Relaxed surfaces of Rb2Zn3O4 (C2/c)

Miller indices refer to the conventional cell with roughly a = 15.1 Å, b = 6.6 Å, c = 5.8 Å, beta = 102.5°. A slab's termination, or an adsorbate's site, needn't be the most stable one. Unless it was free, the lattice is the bulk crystal's, which may come from another functional.

A (110) slab (16 O, 8 Rb and 12 Zn atoms), relaxed in r2SCAN:
36
Lattice="5.736 0 0 -1.4839 8.1361 0 0 0 27.5913" pbc="T T F"
Rb -0.18 3.128 8.016
O 0.933 5.435 8.692
Rb 1.67 8.098 9.164
Zn 2.613 4.938 9.3
O 2.95 3.05 9.514
O 3.789 6.148 10.145
O -0.034 1.329 10.287
Zn -0.082 5.546 10.338
Zn 1.458 2.523 10.781
Zn 4.324 2.622 10.953
Zn 4.298 7.765 11.255
O 0.064 3.874 11.421
O 0.431 7.141 11.509
O 2.844 2.128 12.175
Rb 2.496 5.12 12.452
Zn 2.947 0.206 12.639
O 3.309 7.739 12.966
Rb 0.362 1.913 13.706
Rb -0.362 5.856 13.885
O 2.427 0.03 14.626
Zn 2.789 7.563 14.952
Rb 3.24 2.649 15.139
O 2.892 5.641 15.416
O 5.305 0.627 16.082
O -0.064 3.895 16.17
Zn 1.438 0.004 16.336
Zn 1.412 5.147 16.638
Zn 4.278 5.245 16.811
Zn 0.082 2.223 17.253
O 0.034 6.44 17.305
O 1.947 1.621 17.446
O 2.786 4.719 18.078
Zn 3.123 2.831 18.291
Rb 2.582 7.807 18.427
O 4.803 2.334 18.899
Rb 0.18 4.641 19.575

A (010) slab (32 O, 16 Rb and 24 Zn atoms), relaxed in r2SCAN:
72
Lattice="5.736 0 0 2.7682 14.9212 0 0 0 30.3948" pbc="T T F"
Rb 5.495 1.698 7.995
Rb 5.878 13.223 7.995
O 2.931 0.934 9.276
O 2.705 13.987 9.276
O 0.933 3.457 9.52
O 4.703 11.464 9.52
Zn 2.608 2.757 9.887
Zn 3.029 12.164 9.887
Zn 1.434 0 10.282
Zn 4.302 0 10.488
Rb 1.655 5.76 11.013
Rb 3.982 9.162 11.013
Zn 5.668 2.922 11.089
O 3.79 3.493 11.14
O 7.582 11.428 11.14
Zn 5.704 11.999 11.089
O 5.785 0.933 11.376
O 5.587 13.988 11.376
O 4.199 6.495 12.59
O 7.173 8.426 12.59
O 6.163 3.88 12.784
Zn 4.292 4.565 12.8
Zn 7.08 10.356 12.8
O 5.21 11.042 12.784
Rb 2.492 1.654 12.892
Rb 3.144 13.267 12.892
Zn 5.686 7.461 13.459
Zn 2.818 7.461 13.664
Zn 1.472 4.564 14.285
Zn 4.165 10.358 14.285
O 3.306 3.849 14.352
O 2.331 11.072 14.352
Rb 5.371 1.77 14.499
Rb 6.001 13.151 14.499
O 1.342 6.498 14.611
O 4.294 8.423 14.611
O 2.91 0.963 15.783
O 2.726 13.959 15.783
Rb 4.617 5.69 15.896
Rb 6.755 9.231 15.896
O 0.947 3.611 16.043
O 4.69 11.31 16.043
Zn 2.78 2.897 16.11
Zn 2.856 12.024 16.11
Zn 1.434 0 16.731
Zn 4.302 0 16.936
Rb 1.76 5.806 17.503
Rb 3.876 9.115 17.503
Zn 5.696 2.896 17.594
O 3.826 3.581 17.61
O 7.547 11.34 17.61
Zn 5.676 12.026 17.594
O 5.789 0.965 17.805
O 5.583 13.956 17.805
O 4.203 6.528 19.018
O 7.169 8.394 19.018
O 6.198 3.968 19.255
Zn 4.32 4.539 19.306
Zn 7.052 10.383 19.306
O 5.174 10.954 19.255
Rb 2.598 1.701 19.382
Rb 3.039 13.22 19.382
Zn 5.686 7.461 19.907
Zn 2.818 7.461 20.113
Zn 1.645 4.704 20.507
Zn 3.992 10.218 20.507
O 3.319 4.003 20.875
O 2.317 10.918 20.875
O 1.321 6.527 21.119
O 4.315 8.395 21.119
Rb 4.494 5.762 22.399
Rb 6.879 9.159 22.399

A (221) slab (40 O, 20 Rb and 30 Zn atoms), relaxed in r2SCAN:
90
Lattice="8.2703 0 0 -0.4892 13.1722 0 0 0 27.5399" pbc="T T F"
Rb 4.648 9.396 8.117
Rb 0.388 6.186 8.192
Zn 1.947 11.416 8.296
Rb 1.033 2.621 8.401
Zn 5.959 2.528 8.486
Zn 5.481 12.472 8.453
O 1.303 13.154 8.458
O 6.94 0.895 8.612
O 6.918 4.117 8.594
O 1.606 9.65 8.582
Rb 4.85 5.827 8.724
O 6.839 7.964 8.697
O 6.902 11.199 8.722
O 4.093 2.443 8.786
Zn -0.313 9.524 9.022
O 3.768 12.055 9.021
Zn 3.389 0.685 9.373
Zn -0.366 12.794 9.372
Zn 3.795 3.229 10.583
Zn 7.092 4.22 10.557
Zn 6.937 7.535 10.629
O 2.9 4.949 10.858
O 8.042 5.9 10.987
Rb 2.055 7.709 11.026
O -0.325 9.166 11.145
O 3.165 1.42 11.226
O 0.274 2.995 11.251
O 5.08 7.433 11.298
Rb 5.775 10.787 11.303
Rb 1.899 11.041 11.301
O -0.209 12.902 11.295
Rb 6.109 1.088 11.442
O 5.422 3.95 11.604
Zn 1.259 1.385 11.745
Zn 1.197 4.667 11.791
Zn 4.433 5.651 11.956
Zn 4.787 8.259 13.072
Zn -0.201 9.28 13.085
Zn -0.313 12.505 13.299
O 3.85 9.965 13.449
Rb 7.183 6.208 13.629
Rb 3.345 2.908 13.702
O 1.138 0.996 13.777
Rb 7.386 2.881 13.838
O 1.322 4.792 13.763
O 4.191 6.452 13.765
O 1.276 8.052 13.761
O 0.695 10.909 13.779
O 6.05 12.509 13.775
Rb 3.058 12.752 13.911
O 6.391 8.996 14.091
Zn 2.284 6.455 14.241
Zn 2.172 9.681 14.455
Zn 5.455 10.702 14.468
Zn 6.297 0.137 15.584
Zn 1.263 1.121 15.749
Zn 1.201 4.404 15.795
O 5.308 1.839 15.936
Rb 4.621 4.701 16.098
O 2.18 6.059 16.244
Rb 0.072 7.92 16.239
Rb 4.466 8.174 16.237
O 5.161 11.528 16.242
O 2.186 2.794 16.289
O 7.565 4.368 16.314
O 2.296 9.795 16.394
Rb -0.084 11.252 16.514
O 2.199 13.061 16.553
O 7.83 0.84 16.681
Zn 3.305 11.425 16.911
Zn 3.639 1.569 16.983
Zn 6.936 2.559 16.957
Zn 7.342 5.104 18.166
Zn 2.336 6.166 18.168
O 6.473 6.906 18.519
Zn 2.284 9.437 18.518
O 6.638 3.346 18.754
O 3.339 7.762 18.818
O 3.402 10.996 18.843
Rb 5.391 13.134 18.816
O 3.813 1.671 18.946
O 3.79 4.893 18.928
O 0.365 9.31 18.958
Rb 1.427 3.168 19.138
Zn 4.772 3.261 19.054
O 0.668 5.807 19.082
Zn 4.76 6.489 19.087
Zn 0.024 7.544 19.244
Rb 1.583 12.775 19.348
Rb 5.593 9.565 19.423

A (20-1) slab (24 O, 12 Rb and 18 Zn atoms), relaxed in r2SCAN:
54
Lattice="6.4914 0 0 -3.2457 8.5873 0 0 0 29.9718" pbc="T T F"
O -1.075 3.607 8.149
Rb 2.613 4.27 8.091
Rb 2.525 0.078 8.372
O 0.828 6.48 8.469
Zn -0.642 5.319 8.934
Zn 2.432 7.32 8.852
O -2.359 6.529 9.009
Zn -0.32 2.246 9.063
O 5.499 0.506 9.613
O 1.093 2.233 10.429
O -0.772 5.014 10.937
Zn 4.034 6.087 10.968
Rb 3.979 2.792 11.158
Zn 0.173 0.668 11.278
Zn 0.777 3.953 11.429
Rb 0.712 7.341 11.424
O 2.46 5.073 11.525
O -2.185 7.701 12.092
O 5.496 0.855 12.927
O 0.782 3.589 13.396
Zn 2.491 4.691 13.47
Rb 2.357 1.339 13.682
Zn 3.143 7.863 13.738
Rb -0.886 5.805 13.858
Zn -0.747 2.504 13.969
O 4 3.566 14.041
O 2.217 6.314 14.548
O -2.217 8.02 15.424
O -0.755 2.181 15.931
Zn 3.992 3.243 16.003
Rb 0.886 8.529 16.114
Zn 3.348 6.471 16.233
Rb 0.888 4.408 16.29
Zn 0.755 1.056 16.501
O 2.463 2.158 16.576
O 4.241 4.892 17.045
O 2.185 6.633 17.88
O 0.785 0.674 18.446
Zn 2.469 1.794 18.543
Rb -0.712 6.994 18.548
Zn 3.072 5.079 18.693
Rb -0.733 2.955 18.814
O 4.018 0.733 19.034
Zn 2.458 8.248 19.004
O 2.153 3.514 19.543
O 4.238 5.241 20.359
Zn 3.566 3.501 20.908
Zn 3.888 0.428 21.038
O 2.359 7.805 20.962
Zn -2.432 7.014 21.12
O -0.828 7.854 21.502
Rb 0.721 5.669 21.6
O 4.321 2.14 21.823
Rb 0.632 1.477 21.881
